Relaxed surfaces of Sc2SiCo3 (P63/mmc)

Miller indices refer to the conventional cell with roughly a = 4.9 Å, c = 8.0 Å. A slab's termination, or an adsorbate's site, needn't be the most stable one. Unless it was free, the lattice is the bulk crystal's, which may come from another functional.

A (10-12) slab (24 Co, 16 Sc and 8 Si atoms), relaxed in r2SCAN:
48
Lattice="4.9115 0 0 0 11.6425 0 0 0 26.3236" pbc="T T F"
Sc 0 3.133 7.644
Sc 2.456 9.66 8.12
Co 1.229 0.563 8.177
Co 3.683 0.563 8.177
Co 0 5.806 8.611
Si 0 8.148 8.746
Si 2.456 2.439 8.86
Co 0 10.526 9.231
Sc 2.456 6.68 9.298
Co 1.21 4.221 9.741
Co 3.701 4.221 9.741
Sc 0 1.648 10.218
Sc 2.456 11.511 10.404
Co 1.278 8.96 10.704
Co 3.634 8.96 10.704
Sc 0 6.435 11.117
Co 2.456 2.621 11.307
Si 2.456 5.05 11.693
Si 0 10.845 11.72
Co 2.456 7.466 12.13
Sc 0 3.633 12.313
Co 1.264 1.092 12.686
Co 3.647 1.092 12.686
Sc 2.456 10.176 13.09
Sc 0 8.423 13.233
Co 1.192 5.864 13.637
Co 3.72 5.864 13.637
Sc 2.456 3.325 14.009
Co 0 11.133 14.193
Si 0 1.907 14.63
Si 2.456 7.754 14.603
Co 0 4.336 15.016
Sc 2.456 0.522 15.205
Co 1.178 9.639 15.619
Co 3.734 9.639 15.619
Sc 0 7.088 15.919
Sc 2.456 5.309 16.106
Co 1.245 2.735 16.581
Co 3.666 2.735 16.581
Sc 0 0.276 17.024
Co 2.456 8.073 17.092
Si 0 4.518 17.463
Si 2.456 10.452 17.576
Co 2.456 1.151 17.712
Co 1.228 6.393 18.146
Co 3.684 6.393 18.146
Sc 0 8.94 18.203
Sc 2.456 3.82 18.678

A (0001) slab (24 Co, 16 Sc and 8 Si atoms), relaxed in r2SCAN:
48
Lattice="4.9115 0 0 0 8.5069 0 0 0 30.7973" pbc="T T F"
Si 0 8.501 7.612
Sc 2.456 7.191 7.908
Sc 0 2.761 7.969
Co 1.283 0.757 9.446
Co 3.629 0.757 9.446
Co 2.456 2.869 9.422
Co 1.227 4.951 9.414
Co 3.684 4.951 9.414
Co 0 6.99 9.421
Sc 0 2.843 10.883
Sc 2.456 7.091 10.862
Si 0 8.499 11.385
Si 2.456 4.254 11.497
Sc 2.456 1.414 11.958
Sc 0 5.675 11.957
Co 0 1.423 13.419
Co 1.177 3.516 13.411
Co 3.734 3.516 13.411
Co 2.456 5.736 13.408
Co 1.248 7.791 13.416
Co 3.664 7.791 13.416
Sc 2.456 1.42 14.882
Sc 0 5.671 14.879
Si 2.456 4.256 15.349
Si 0 8.504 15.448
Sc 0 2.834 15.915
Sc 2.456 7.09 15.919
Co 1.279 0.737 17.386
Co 3.633 0.737 17.386
Co 2.456 2.83 17.378
Co 1.208 4.969 17.381
Co 3.704 4.969 17.381
Co 0 7.025 17.39
Sc 0 2.839 18.839
Sc 2.456 7.085 18.84
Si 0 8.506 19.3
Si 2.456 4.261 19.412
Sc 2.456 1.411 19.914
Sc 0 5.669 19.936
Co 0 1.384 21.375
Co 1.173 3.496 21.351
Co 3.738 3.496 21.351
Co 2.456 5.77 21.376
Co 1.229 7.809 21.384
Co 3.683 7.809 21.384
Sc 2.456 1.492 22.828
Sc 0 5.569 22.889
Si 2.456 4.259 23.185

A (10-11) slab (36 Co, 24 Sc and 12 Si atoms), relaxed in r2SCAN:
72
Lattice="9.3436 0 0 -2.5817 9.4776 0 0 0 26.1508" pbc="T T F"
Si 3.484 0.947 7.671
Sc 5.155 9.091 7.944
Sc 6.388 4.238 7.953
Co -0.186 5.033 8.014
Co 1.251 0.35 8.061
Sc 1.722 2.999 8.381
Sc 0.417 7.763 8.394
Co 5.191 0.081 9.009
Co 4.509 2.556 9.015
Co 3.872 4.88 9.16
Co 3.234 7.251 9.164
Si 5.547 6.604 9.327
Si 6.79 1.849 9.426
Co -0.232 1.213 9.566
Co -0.885 3.565 9.569
Co -1.53 5.947 9.574
Co -2.171 8.328 9.569
Sc 1.22 5.42 10.168
Sc 2.522 0.687 10.257
Co 3.164 3.425 10.82
Co 1.875 8.125 10.819
Sc 4.645 8.892 10.849
Sc 5.933 4.169 10.854
Si 0.802 2.764 11.169
Si -0.483 7.502 11.168
Sc 5.029 1.367 11.584
Co 7.805 2.12 11.588
Sc 3.724 6.107 11.6
Co 6.507 6.869 11.571
Sc 0.336 0.092 12.224
Sc -0.935 4.834 12.205
Co 2.499 1.917 12.754
Co 1.825 4.355 12.751
Co 1.194 6.647 12.765
Co 0.538 9.089 12.765
Si 4.184 3.68 13.078
Si 2.885 8.427 13.072
Co 7.152 0.712 13.396
Co 6.532 3.018 13.385
Co 5.876 5.46 13.385
Co 5.244 7.752 13.399
Sc -0.028 2.537 13.927
Sc -1.339 7.272 13.945
Sc 3.345 6 14.549
Co 1.847 0.509 14.563
Sc 4.622 1.262 14.566
Co 0.562 5.238 14.579
Si 7.553 4.605 14.982
Si 6.268 9.342 14.981
Sc 2.425 3.214 15.301
Co 5.195 3.982 15.332
Sc 1.137 7.937 15.296
Co 3.906 8.681 15.33
Sc 7.129 1.942 15.892
Sc 5.849 6.686 15.982
Co 0.54 1.416 16.584
Co -0.103 3.779 16.581
Co -0.744 6.16 16.576
Co -1.389 8.541 16.582
Si 2.861 0.779 16.725
Si 1.523 5.502 16.823
Co 3.835 4.856 16.987
Co 3.197 7.226 16.99
Co 5.142 0.073 17.135
Co 4.46 2.548 17.141
Sc 6.652 4.344 17.756
Sc 5.348 9.108 17.769
Co 8.4 2.279 18.088
Co 7.255 7.074 18.136
Sc 1.915 3.016 18.206
Sc 0.682 7.868 18.198
Si 6.167 1.682 18.478

A (10-10) slab (18 Co, 12 Sc and 6 Si atoms), relaxed in r2SCAN:
36
Lattice="4.9115 0 0 0 7.9486 0 0 0 26.3311" pbc="T T F"
Sc 0 4.4 7.394
Sc 0 7.523 7.394
Co 2.456 5.961 7.503
Co 1.133 1.987 8.364
Co 3.778 1.987 8.364
Si 2.456 3.98 8.828
Si 2.456 7.943 8.828
Co 1.171 5.961 9.591
Co 3.74 5.961 9.591
Sc 0 0.496 10.306
Sc 0 3.479 10.306
Co 2.456 1.987 10.425
Sc 2.456 4.502 11.731
Co 0 5.961 11.697
Sc 2.456 7.421 11.731
Co 1.26 1.987 12.461
Co 3.651 1.987 12.461
Si 0 0 13.166
Si 0 3.974 13.166
Co 1.26 5.961 13.87
Co 3.651 5.961 13.87
Sc 2.456 0.528 14.6
Co 0 1.987 14.634
Sc 2.456 3.446 14.6
Co 2.456 5.961 15.906
Sc 0 4.47 16.025
Sc 0 7.453 16.025
Co 1.171 1.987 16.74
Co 3.74 1.987 16.74
Si 2.456 0.006 17.503
Si 2.456 3.969 17.503
Co 1.133 5.961 17.967
Co 3.778 5.961 17.967
Co 2.456 1.987 18.828
Sc 0 0.426 18.937
Sc 0 3.549 18.937

A (10-13) slab (30 Co, 20 Sc and 10 Si atoms, net moment 0.4 μB), relaxed in r2SCAN with the first 20 atoms held:
60
Lattice="4.9115 0 0 2.4557 15.0335 0 0 0 25.9337" pbc="T T F"
Sc 2.456 10.501 10.899
Co 3.645 13.094 10.999
Co 6.178 13.094 10.999
Sc 2.456 0.617 11.122
Co 4.911 4.393 11.737
Si 2.456 7.813 11.948
Co 4.911 11.233 12.159
Sc 2.456 15.009 12.773
Co 1.266 2.531 12.897
Co 3.645 2.531 12.897
Sc 2.456 5.125 12.996
Sc 4.911 6.89 13.148
Si 4.911 13.525 13.072
Co 3.722 9.484 13.248
Co 6.101 9.484 13.248
Sc 2.456 12.04 13.371
Co 2.456 0.783 13.986
Si 4.911 4.203 14.197
Co 2.456 7.623 14.408
Sc 4.911 11.398 15.022
Si 4.911 0.047 7.623
Co 2.456 3.383 7.948
Sc 4.911 7.28 8.182
Si 2.456 5.696 8.512
Sc 2.456 12.369 8.504
Sc 4.911 14.357 8.468
Co 3.686 9.753 8.709
Co 6.137 9.753 8.709
Co 1.223 1.652 8.803
Co 3.689 1.652 8.803
Sc 4.911 4.156 8.826
Co 2.456 7.929 9.453
Si 4.911 11.576 9.6
Co 2.456 14.813 9.994
Sc 2.456 3.582 10.507
Co 1.179 6.124 10.601
Co 3.733 6.124 10.601
Sc 4.911 8.709 10.77
Si 4.911 2.101 10.859
Sc 4.911 1.504 15.241
Si 2.456 9.886 15.244
Co 3.649 13.941 15.189
Co 6.174 13.941 15.189
Sc 2.456 3.302 15.371
Co 1.277 5.877 15.539
Co 3.634 5.877 15.539
Sc 4.911 8.407 15.618
Co 2.456 12.229 16.329
Si 2.456 0.443 16.537
Co 4.911 4.077 16.691
Sc 2.456 7.816 17.307
Co 3.666 10.37 17.258
Co 6.157 10.37 17.258
Co 1.235 2.254 17.435
Co 3.677 2.254 17.435
Si 4.911 6.31 17.638
Sc 2.456 14.751 17.607
Sc 4.911 12.622 17.679
Sc 2.456 4.723 17.964
Co 4.911 8.651 18.147

A (11-22) slab (30 Co, 20 Sc and 10 Si atoms), relaxed in r2SCAN:
60
Lattice="8.5069 0 0 0 9.3436 0 0 0 25.3455" pbc="T T F"
Co 2.796 0.366 7.744
Sc 7.053 1.477 8.202
Sc 5.691 6.389 8.214
Si 4.3 2.14 8.505
Co 3.579 4.414 8.618
Si 8.421 6.852 8.565
Sc 2.705 7.155 8.556
Co 0.778 9.076 8.579
Co 4.89 9.113 8.638
Sc 1.501 2.555 8.691
Co 7.826 4.541 8.698
Co 5.791 3.76 9.475
Co 7.002 8.482 9.496
Sc 2.823 0.337 10.332
Sc 1.426 5.056 10.328
Si 8.499 0.808 10.549
Co 7.841 3.133 10.511
Si 4.259 5.513 10.522
Co 4.945 7.807 10.536
Co 3.523 3.121 10.633
Co 0.739 7.773 10.668
Sc 5.683 1.241 10.863
Sc 7.068 5.907 10.861
Co 1.475 2.495 11.618
Co 2.786 7.156 11.626
Sc 5.658 3.718 12.381
Sc 7.111 8.387 12.387
Co 7.791 1.833 12.668
Co 3.538 1.873 12.664
Si 0 4.18 12.672
Co 0.716 6.527 12.677
Co 4.969 6.488 12.681
Si 4.253 8.852 12.673
Sc 2.849 4.643 12.964
Sc 1.396 9.317 12.958
Co 5.721 1.204 13.719
Co 7.032 5.866 13.726
Sc 1.439 2.453 14.484
Sc 2.824 7.119 14.482
Co 7.767 0.587 14.676
Co 4.984 5.24 14.712
Co 3.561 0.554 14.809
Si 4.247 2.848 14.823
Co 0.666 5.228 14.833
Si 0.007 7.552 14.796
Sc 7.081 3.305 15.017
Sc 5.684 8.024 15.013
Co 1.504 9.222 15.849
Co 2.716 4.6 15.87
Co 0.68 3.819 16.647
Co 4.927 3.946 16.727
Sc 7.006 5.806 16.654
Co 3.618 8.59 16.706
Sc 5.803 1.207 16.789
Si 0.085 1.508 16.779
Si 4.206 6.221 16.84
Co 7.727 8.627 16.765
Sc 2.816 1.971 17.13
Sc 1.453 6.885 17.143
Co 5.71 7.995 17.603

A (20-23) slab (42 Co, 28 Sc and 14 Si atoms, net moment 0.4 μB), relaxed in r2SCAN with the first 36 atoms held:
84
Lattice="4.9115 0 0 2.4557 20.385 0 0 0 26.963" pbc="T T F"
Co 3.645 14.405 11.22
Co 6.178 14.405 11.22
Co 2.456 4.171 11.272
Si 2.456 6.636 11.376
Co 2.456 9.101 11.479
Co 3.722 19.251 11.531
Co 6.101 19.251 11.531
Sc 2.456 11.924 11.985
Sc 4.911 5.334 12.149
Si 4.911 0.874 12.205
Sc 2.456 16.798 12.261
Sc 4.911 10.208 12.426
Co 1.266 2.881 12.879
Co 3.645 2.881 12.879
Co 4.911 13.032 12.931
Si 4.911 15.497 13.034
Co 4.911 17.962 13.138
Co 1.19 7.728 13.19
Co 3.722 7.728 13.19
Sc 2.456 0.4 13.643
Sc 2.456 14.195 13.808
Sc 2.456 5.275 13.92
Si 2.456 9.735 13.864
Sc 2.456 19.07 14.084
Co 3.722 11.742 14.537
Co 6.101 11.742 14.537
Co 4.911 1.508 14.589
Si 4.911 3.973 14.693
Co 4.911 6.438 14.797
Co 3.645 16.589 14.848
Co 6.178 16.589 14.848
Sc 4.911 9.262 15.302
Sc 2.456 2.672 15.466
Si 4.911 18.596 15.522
Sc 4.911 14.136 15.578
Sc 2.456 7.546 15.743
Sc 4.911 4.257 7.61
Co 4.911 7.054 8.211
Si 4.911 9.411 8.158
Co 4.911 11.785 8.337
Co 1.225 1.703 8.507
Co 3.687 1.703 8.507
Sc 2.456 8.096 8.715
Sc 4.911 14.495 8.76
Sc 4.911 19.541 8.836
Si 2.456 3.678 8.89
Sc 2.456 12.573 9.017
Co 1.223 5.604 9.514
Co 3.689 5.604 9.514
Co 2.456 15.738 9.71
Si 2.456 18.125 9.712
Co 4.911 0.18 9.8
Co 1.269 10.353 9.927
Co 3.643 10.353 9.927
Sc 4.911 3.083 10.342
Sc 4.911 16.905 10.542
Sc 4.911 7.92 10.601
Si 4.911 12.408 10.574
Sc 2.456 1.341 10.799
Co 1.173 0.224 16.229
Co 3.739 0.224 16.229
Co 2.456 10.376 16.287
Si 2.456 12.805 16.344
Co 2.456 15.286 16.398
Co 1.238 5.087 16.551
Co 3.673 5.087 16.551
Sc 2.456 18.062 16.934
Sc 4.911 11.549 17.077
Si 4.911 7.032 17.171
Sc 4.911 2.69 17.299
Sc 4.911 16.302 17.558
Co 1.242 9.038 17.764
Co 3.669 9.038 17.764
Co 2.456 3.677 17.864
Co 4.911 19.26 17.919
Si 2.456 1.318 18.044
Co 3.748 13.846 18.094
Co 6.075 13.846 18.094
Sc 2.456 6.509 18.49
Sc 2.456 11.56 18.824
Si 2.456 15.723 18.783
Sc 2.456 20.282 18.884
Co 3.649 17.824 19.247
Co 6.174 17.824 19.247
